Relaxed structures: amorphous Hf80Ta15La5 oxide

A learned potential made each cell by melting and quenching, and DFT then relaxed it at 0 K.

A cell of the glass, with its volume free (Hf26La2O65Ta4), relaxed in r2SCAN+rVV10:
97
Lattice="10.5911 0 0 0 10.5911 0 0 0 10.5911" pbc="T T T"
O 5.006 4.539 0.024
O 0.839 5.957 0.079
Hf 6.318 1.184 0.338
O 8.921 4.994 0.254
O 2.612 9.663 0.426
Hf 9.315 9.427 0.553
O 8.307 0.62 0.889
O 6.396 6.616 0.883
O 3.514 7.066 0.879
O 5.495 9.805 0.867
Ta 2.07 2.594 1.056
O 0.351 3.442 1.142
Hf 1.728 7.874 1.182
O 9.457 7.22 1.358
O 3.781 1.648 1.489
Hf 4.607 5.63 1.679
Hf 10.339 5.243 1.853
O 0.197 9.479 1.939
Hf 3.995 10.23 2.097
O 3.14 4.061 2.247
O 7.95 9.124 2.193
O 6.159 1.286 2.386
O 1.253 6.431 2.628
O 1.339 1.469 2.764
O 5.812 4.187 2.762
O 8.693 2.505 2.888
O 2.507 9.075 2.858
Hf 7.973 0.511 3.006
O 8.56 5.35 2.966
Ta 8.179 7.335 2.977
Hf 4.451 2.679 3.291
O 0.424 4.187 3.544
O 3.865 6.231 3.612
O 5.1 9.237 3.592
Ta 1.011 10.153 3.55
O 9.843 0.359 3.916
O 3.954 0.811 3.874
Hf 7.473 3.878 3.875
O 6.616 6.962 3.94
Hf 10.436 2.355 4.115
Hf 2.14 5.188 4.096
O 9.35 7.662 4.295
Hf 4.846 7.594 4.743
O 7.429 10.403 4.738
O 5.998 2.352 4.753
O 3.135 3.384 4.772
O 0.933 8.792 4.909
Hf 5.484 0.051 5.086
O 1.61 0.583 5.189
O 8.744 2.859 5.294
O 1.268 6.008 5.624
O 6.905 4.603 5.7
O 3.171 8.144 5.932
O 0.623 2.847 5.957
Hf 10.341 7.277 6.119
O 9.159 5.585 6.15
O 5.563 8.983 6.314
Hf 2.596 2.147 6.392
O 5.202 6.434 6.357
O 3.763 0.204 6.468
Ta 1.966 9.605 6.467
Hf 6.586 2.878 6.737
O 6.487 0.807 6.91
Hf 9.699 3.822 6.889
O 8.366 7.882 6.864
Hf 7.186 6.249 6.975
O 4.586 2.448 7.197
O 0.147 9.18 7.155
La 8.455 10.07 7.425
O 2.502 3.666 7.704
O 1.778 0.693 7.792
O 8.347 2.633 7.835
Hf 4.172 7.554 7.766
O 0.264 6.517 8.118
Hf 5.009 0.304 8.165
O 6.103 4.277 8.231
O 2.436 8.793 8.207
O 8.247 5.643 8.61
O 3.444 5.86 8.57
O 0.052 3.829 8.656
O 6.04 6.962 8.724
Hf 4.219 3.696 8.864
Hf 1.578 5.134 8.893
O 4.718 9.08 9.017
O 6.789 10.469 9.324
Hf 1.355 10.133 9.44
O 9.882 0.027 9.494
O 4.794 1.713 9.594
Hf 9.635 6.669 9.751
O 8.242 8.258 9.839
La 9.506 2.399 10.134
Hf 6.959 4.933 10.09
O 2.584 3.762 10.221
O 0.375 8.419 10.197
Hf 6.216 8.363 10.201
O 1.362 1.345 10.469
O 7.189 2.95 10.521

A cell of the glass, with its volume free (Hf26La2O70Ta6), relaxed in r2SCAN+rVV10:
104
Lattice="11.0846 0 0 0 11.0846 0 0 0 11.0846" pbc="T T T"
O 10.668 6.696 0.056
O 4.637 8.683 0.354
Hf 2.771 9.268 0.469
O 10.093 3.146 0.56
O 1.583 4.782 0.584
O 10.098 9.514 0.671
Hf 4.941 1.131 0.89
O 3.405 2.375 0.912
O 4.115 5.025 0.93
O 2.309 7.223 1
O 0.732 0.957 1.077
O 6.212 2.853 1.129
O 8.107 4.557 1.144
Hf 6.203 5.121 1.084
O 7.075 7.112 1.107
Hf 8.231 2.49 1.24
O 3.451 10.929 1.587
La 10.384 5.061 1.769
O 6.403 0.159 1.893
O 1.388 9.53 1.963
Ta 2.725 5.72 2.275
O 8.905 0.939 2.37
Hf 10.567 9.052 2.514
Hf 1.816 0.353 2.748
O 9.879 7.134 2.983
Hf 7.559 7.376 3.03
O 8.478 9.286 2.991
O 6.214 5.691 3.123
O 8.944 3.266 3.23
O 1.168 5.069 3.151
O 2.893 7.186 3.388
Ta 6.881 10.343 3.422
O 0.323 2.11 3.599
O 3.671 4.547 3.589
O 6.107 8.644 3.557
O 10.876 10.769 3.641
Ta 9.693 1.432 4.004
O 2.932 1.459 4.068
O 0.608 8.361 4.403
O 2.319 10.137 4.518
O 5.462 0.162 4.563
O 7.941 0.299 4.675
O 8.286 6.409 4.724
La 1.827 3.406 4.816
O 6.409 3.611 4.857
Hf 8.331 4.397 4.914
Hf 5.05 5.185 4.861
O 4.565 7.084 5.114
Hf 10.422 6.941 5.181
Hf 2.644 8.029 5.2
O 10.316 4.816 5.386
Hf 6.536 1.693 5.463
O 8.702 2.388 5.554
Hf 0.504 10.206 5.62
Hf 3.635 0.26 5.673
O 10.296 0.646 5.897
O 1.302 6.468 5.917
O 9.861 8.952 5.896
O 4.095 9.332 6.201
O 4.73 1.92 6.338
O 3.534 4.659 6.271
O 7.104 8.801 6.366
O 1.727 0.841 6.57
O 5.949 5.838 6.848
Hf 5.439 7.801 6.799
O 8.203 4.418 6.919
O 1.567 9.188 6.965
O 1.106 4.008 7.102
O 9.646 6.818 7.153
O 3.255 7.241 7.298
Hf 9.106 1.283 7.356
O 7.056 1.377 7.363
Ta 2.308 5.509 7.374
Ta 8.684 8.68 7.372
Hf 10.196 4.543 7.535
O 3.786 0.109 7.842
O 8.653 10.506 8.034
O 10.02 2.714 8.283
Hf 3.143 9.211 8.29
Hf 5.251 1.714 8.427
Hf 6.963 5.114 8.468
Hf 1.998 1.05 8.608
O 0.333 5.929 8.705
O 7.668 7.37 8.678
O 5.059 8.483 8.69
O 6.033 3.462 8.902
O 3.439 2.496 8.951
O 9.943 8.714 9.011
O 11.034 0.434 9.246
O 8.887 4.983 9.237
O 2.82 5.305 9.258
Hf 9.663 6.789 9.442
O 2.203 8.177 9.771
O 1.278 2.632 9.947
O 2.507 10.595 9.859
O 5.428 0.772 10.155
O 6.1 5.882 10.221
Hf 9.191 10.239 10.21
Hf 1.494 6.445 10.419
Hf 6.166 8.001 10.433
O 7.469 9.454 10.512
Hf 3.004 3.67 10.643
O 8.918 1.149 10.741
Ta 10.924 1.699 10.76

A cell of the glass, with its volume free (Hf27LaO68Ta5), relaxed in r2SCAN+rVV10:
101
Lattice="10.8233 0 0 0 10.8233 0 0 0 10.8233" pbc="T T T"
O 5.077 6.396 0.19
Ta 4.067 7.996 0.179
O 3.986 3.357 0.647
O 9.378 6.983 0.599
Ta 0.655 7.06 0.748
O 5.757 9.246 0.657
O 8.016 10.475 0.752
O 0.994 0.618 1.013
O 0.312 8.914 1.152
Hf 2.387 2.206 1.319
O 0.531 3.279 1.276
Hf 8.02 1.711 1.426
Hf 5.413 4.606 1.368
O 7.127 3.399 1.625
O 3.492 8.707 1.847
Ta 6.75 9.755 2.157
O 3.679 1.21 2.389
O 0.955 6.275 2.36
Hf 8.637 6.454 2.361
O 4.119 5.633 2.474
Hf 0.95 10.235 2.592
O 6.694 0.79 2.742
O 9.332 4.657 2.702
O 6.86 5.633 2.676
O 7.848 8.432 2.847
O 8.994 2.167 3.183
O 5.229 3.348 3.152
Hf 0.115 3.629 3.313
O 2.178 3.61 3.273
O 9.93 10.181 3.384
O 5.371 9.709 3.455
O 0.877 1.343 3.593
Hf 7.25 3.767 3.723
O 9.813 7.161 3.823
O 1.553 8.694 3.81
Hf 4.936 1.084 3.932
Hf 3.595 8.721 3.896
Hf 3.75 4.578 4.053
O 3.117 10.666 4.376
O 3.038 6.736 4.607
Hf 9.907 0.932 4.711
Hf 0.856 6.943 4.715
Hf 8.948 8.746 4.726
O 0.292 5.028 4.961
O 3.896 2.435 5.145
O 5.815 4.831 5.093
O 6.639 2.261 5.222
O 10.408 2.802 5.227
O 8.359 4.678 5.177
Hf 2.088 1.31 5.417
O 7.451 7.807 5.451
O 8.439 10.637 5.54
O 4.395 8.64 5.79
O 10.564 8.383 5.883
O 0.475 0.214 5.971
O 5.319 0.23 5.976
O 3.532 4.785 6.207
Hf 7.137 6.042 6.213
Hf 5.248 3.337 6.533
Ta 9.818 4.217 6.467
Hf 3.606 6.907 6.668
Hf 7.124 0.656 6.818
O 1.497 6.77 6.763
O 1.729 2.639 6.932
O 3.01 0.374 7.071
O 8.962 5.933 7.224
O 5.563 6.853 7.219
O 8.778 2.846 7.33
Ta 4.413 9.891 7.373
Hf 0.856 8.705 7.553
O 6.54 4.587 7.659
O 2.899 8.631 7.687
O 6.419 9.734 7.728
O 6.209 2.137 7.934
Hf 2.252 4.437 7.896
O 0.183 4.558 7.911
O 3.914 3.058 8.149
Hf 1.925 1.4 8.608
O 3.605 5.87 8.56
O 8.052 0.494 8.737
O 1.105 10.331 8.712
O 10.386 8.121 8.935
O 4.779 0.313 8.999
Hf 5.676 5.898 9.033
O 0.075 1.798 9.152
Hf 7.742 2.842 9.15
Hf 9.256 6.416 9.258
O 7.369 6.929 9.383
O 4.753 8.666 9.359
O 1.876 3.49 9.611
O 8.893 4.443 9.63
Hf 6.456 10.316 9.719
Hf 4.719 2.308 9.841
O 6.039 4.055 10.054
Hf 10.74 3.577 10.185
La 10.196 10.605 10.186
O 2.987 1.331 10.349
O 0.282 5.673 10.28
O 6.471 1.472 10.575
O 2.307 7.486 10.611
O 9.096 2.206 10.68

A cell of the glass, with its volume free (Hf26La2O65Ta4), relaxed in r2SCAN+rVV10:
97
Lattice="10.7836 0 0 0 10.7836 0 0 0 10.7836" pbc="T T T"
Hf 5.259 1.988 0.105
O 8.793 3.083 0.073
O 4.494 6.749 0.065
Hf 1.52 2.173 0.218
O 8.148 5.781 0.23
Ta 2.917 10.011 0.253
Hf 10.038 8.577 0.541
Hf 6.511 9.805 0.47
O 4.638 0.02 0.708
O 3.505 2.76 0.724
Hf 9.954 4.851 0.813
Hf 6.793 4.757 1.226
O 8.11 8.567 1.225
O 1.071 4.072 1.328
O 1.993 0.532 1.411
O 7.352 0.498 1.378
O 10.562 1.818 1.467
O 6.474 2.794 1.534
O 10.393 6.725 1.473
O 3.006 8.696 1.541
O 5.617 8.583 1.874
Hf 8.414 2.027 1.952
O 3.533 5.246 1.957
O 8.598 4.222 2.349
Hf 4.053 7.217 2.336
O 0.052 9.162 2.37
O 6.173 6.058 2.616
Hf 0.382 0.33 2.671
Hf 7.21 7.767 2.806
O 9.24 0.577 3.199
Hf 1.886 4.749 3.158
O 2.054 6.904 3.172
Hf 0.1 7.366 3.435
O 4.874 2.899 3.909
O 0.074 5.327 3.862
O 8.862 7.205 3.914
O 7.542 2.187 4.075
O 4.372 7.666 4.33
O 5.043 10.716 4.307
O 2.054 3.141 4.355
O 6.889 8.809 4.443
O 0.921 0.692 4.499
Ta 5.821 1.518 4.762
La 8.755 4.707 4.784
O 3.012 5.432 4.891
O 9.927 2.747 5.047
Hf 9.006 0.933 5.163
O 0.774 8.019 5.243
O 9.702 9.744 5.201
Hf 3.928 3.778 5.453
Hf 2.659 7.256 5.649
Hf 5.055 9.108 5.613
O 2.903 9.312 5.698
Hf 8.372 8.364 5.809
Hf 0.997 10.006 5.946
Hf 0.978 2.409 5.979
O 7.188 0.576 6.087
O 4.8 2.024 6.305
O 5.516 4.602 6.315
O 8.763 6.49 6.399
O 2.148 0.895 6.74
O 10.431 0.811 6.75
O 6.624 8.621 6.85
O 2.513 3.53 6.961
O 4.15 7.584 7.144
O 10.753 3.598 7.406
O 1.553 6.638 7.389
O 4.914 10.422 7.39
O 8.766 9.393 7.713
Hf 3.723 1.125 7.898
O 0.682 9.499 7.904
Hf 6.914 10.383 8.02
O 7.763 4.001 8.206
Hf 5.714 4.306 8.249
Hf 1.436 4.77 8.293
O 8.516 1.131 8.371
O 3.931 5.379 8.698
O 6.296 6.227 8.651
La 8.55 6.411 8.678
Ta 10.056 10.706 8.668
O 4.856 2.531 8.88
Hf 9.321 2.963 8.913
Ta 4.803 7.353 9.001
Hf 1.432 7.871 9.082
O 0.103 1.51 9.486
O 3.296 8.738 9.5
O 6.166 8.724 9.468
O 10.337 4.749 9.567
O 10.3 7.563 9.615
O 6.321 0.527 9.725
O 2.782 0.785 9.69
O 2.128 3.551 9.653
O 1.88 6.137 9.997
O 9.179 10.086 10.227
O 5.511 4.249 10.522
O 1.026 9.391 10.554
Hf 3.437 4.836 10.723

A cell of the glass, with its volume free (Hf26LaO66Ta5), relaxed in r2SCAN+rVV10:
98
Lattice="10.5931 0 0 0 10.5931 0 0 0 10.5931" pbc="T T T"
O 8.434 9.843 0.515
Hf 5.009 10.455 0.451
O 4.075 1.829 0.72
Hf 2.703 4.793 0.656
Hf 7.947 1.171 0.892
O 9.404 2.763 0.851
O 6.825 6.044 0.91
Hf 2.128 8.048 0.898
Hf 7.431 8.011 0.877
O 3.02 9.902 0.926
O 3.692 6.755 1.227
Hf 2.095 1.167 1.448
O 1.508 3.205 1.386
O 4.619 4.178 1.398
Hf 8.026 4.435 1.375
O 6.709 2.763 1.611
O 9.699 5.455 1.646
O 6.152 0.364 2.07
O 0.556 0.5 2.368
Hf 5.299 5.954 2.378
O 8.601 8.123 2.469
O 1.242 7.91 2.638
O 5.953 7.892 2.608
Hf 4.963 2.393 2.712
Hf 0.312 4.336 2.731
O 2.198 5.261 2.668
O 8.568 0.728 2.855
O 3.258 1.193 3.199
O 6.957 4.866 3.19
O 9.177 3.313 3.281
Hf 10.012 7.915 3.682
Hf 10.27 1.217 3.983
O 4.141 3.629 3.98
O 0.173 5.921 4.014
Hf 2.355 6.718 4.135
Hf 7.146 0.296 4.191
O 0.919 2.903 4.17
O 4.41 6.368 4.203
O 3.301 8.588 4.245
O 5.212 10.316 4.243
O 6.318 2.176 4.447
Hf 5.406 8.263 4.54
Hf 7.769 3.711 4.663
O 9.98 9.698 4.726
Hf 3.309 10.478 4.947
O 1.294 0.49 5.122
Hf 2.608 3.29 5.171
O 7.315 9.183 5.247
O 9.079 7.131 5.3
O 8.654 1.419 5.426
O 1.029 7.747 5.488
O 1.986 5.221 5.581
O 6.456 6.903 5.694
O 6.295 4.38 5.876
O 3.746 1.624 5.977
O 9.15 4.343 5.995
Hf 10.474 5.845 6.072
Ta 0.583 9.499 6.317
O 4.724 9.212 6.443
Hf 5.466 2.579 6.627
O 4.108 4.232 6.711
Hf 8.032 7.941 6.814
O 6.354 0.636 6.95
Ta 5.391 5.86 6.917
O 2.343 9.801 6.859
O 1.924 3.164 7.139
Hf 8.461 1.159 7.481
O 7.308 2.784 7.522
O 10.401 0.208 7.584
O 3.675 6.432 7.584
O 8.954 6.231 7.694
O 10.156 8.345 7.674
O 0.987 5.866 7.849
O 6.287 7.779 7.913
Ta 5.722 9.636 7.948
Ta 2.626 4.783 7.991
O 7.944 9.735 8.045
O 9.754 2.847 8.113
La 2.558 1.135 8.234
Hf 8.254 4.417 8.271
O 6.332 5.214 8.338
O 4.655 2.386 8.461
O 4.281 10.268 8.999
Hf 10.436 6.682 9.355
O 1.589 3.826 9.541
O 3.88 4.599 9.549
Hf 9.598 9.64 9.464
O 9.078 1.097 9.618
O 9.718 4.775 9.729
Ta 10.491 2.807 9.863
O 8.781 7.681 9.938
O 6.339 1.159 10.125
O 1.107 1.26 10.143
O 7.359 3.776 10.055
O 0.669 8.646 10.131
Hf 5.438 3.119 10.168
O 5.991 8.909 10.362
O 1.485 6.289 10.56
